Relaxed structures: P63mc CdBr2(0001) [4H polytype] on F-43m BN(110)

4 cells of CdBr2(0001) on 6 of BN(110), with [1-100] along [001]; the film is strained by +4.5% and −4.0% in the plane and +0.3% along its normal. The learned potential PET-MAD placed the film on the substrate, for up to three pairs of terminations. DFT then relaxed up to 6 Å on each side of the interface, with the rest of the substrate held and the rest of the film rigid, and the same atoms of each slab alone.

The strained slab of P63mc CdBr2(0001) [4H polytype] alone (32 Br and 16 Cd atoms), relaxed in r2SCAN+rVV10:
48
Lattice="0 7.2211 0 -7.6592 0 0 0 0 35.84" pbc="T T F"
Br -3.84 0.869 6.921
Br -0.008 0.87 6.921
Br -5.751 4.48 6.921
Br -1.924 4.481 6.92
Cd -3.836 3.276 8.485
Cd -0.007 3.275 8.48
Cd -5.752 6.886 8.486
Cd -1.923 6.886 8.484
Br -5.753 2.068 10.042
Br -1.921 2.068 10.042
Br -3.837 5.677 10.044
Br -0.009 5.678 10.044
Br -3.831 0.745 13.192
Br -0.002 0.745 13.192
Br -5.746 4.355 13.192
Br -1.917 4.355 13.192
Cd -5.747 1.952 14.762
Cd -1.917 1.952 14.762
Cd -3.832 5.563 14.762
Cd -0.002 5.563 14.762
Br -3.832 3.152 16.333
Br -0.002 3.152 16.333
Br -5.747 6.762 16.333
Br -1.917 6.762 16.333
Br -3.83 0.772 19.515
Br 0 0.772 19.515
Br -5.745 4.383 19.515
Br -1.915 4.383 19.515
Cd -3.83 3.174 21.086
Cd 0 3.174 21.086
Cd -5.745 6.785 21.086
Cd -1.915 6.785 21.086
Br -5.745 1.976 22.657
Br -1.915 1.976 22.657
Br -3.83 5.586 22.657
Br -0.001 5.586 22.657
Br -7.658 0.64 25.796
Br -3.828 0.64 25.796
Br -5.743 4.25 25.796
Br -1.914 4.25 25.796
Cd -5.742 1.85 27.356
Cd -1.913 1.85 27.356
Cd -7.657 5.461 27.356
Cd -3.828 5.461 27.356
Br -3.829 3.056 28.92
Br 0 3.056 28.92
Br -5.744 6.666 28.92
Br -1.914 6.666 28.92
